Relaxed structures from a DFT study of the gas-phase abstraction Ru(CH2CHCHCH2)(PhEt) + Cl → Ru(cyclo[C(CH2CH2)CHCHCHCHCH])(CH2CHCHCH2) + HCl; PhEt: ethylbenzene

They can include metastable forms and fragments. Learned potentials proposed many of the starting structures.

The reactants' complex (12 C, 1 Cl, 16 H and 1 Ru atoms, doublet), relaxed in ωB97X-D3(BJ):
30
pbc="F F F"
Ru -0.478 -0.689 1.016
C -2.454 -0.168 1.309
H -2.892 0.607 0.668
H -3.06 -1.08 1.364
C -1.705 0.282 2.452
H -1.614 1.342 2.707
C -0.864 -0.665 3.092
H -0.121 -0.32 3.818
C -0.852 -2.004 2.57
H -1.793 -2.53 2.369
H -0.041 -2.663 2.897
C -0.443 0.386 -3.555
H -0.641 1.47 -3.58
H -0.517 0.014 -4.588
H -1.235 -0.101 -2.964
C 0.93 0.065 -2.975
H 1.722 0.539 -3.583
H 1.101 -1.022 -3.034
C 1.143 0.46 -1.531
C 0.211 1.228 -0.815
H -0.676 1.619 -1.316
C 0.422 1.543 0.542
H -0.248 2.243 1.045
C 1.538 1.014 1.216
H 1.708 1.25 2.27
C 2.471 0.247 0.499
H 3.347 -0.157 1.013
C 2.287 0.002 -0.859
H 3.013 -0.61 -1.402
Cl -0.259 -2.302 -0.644
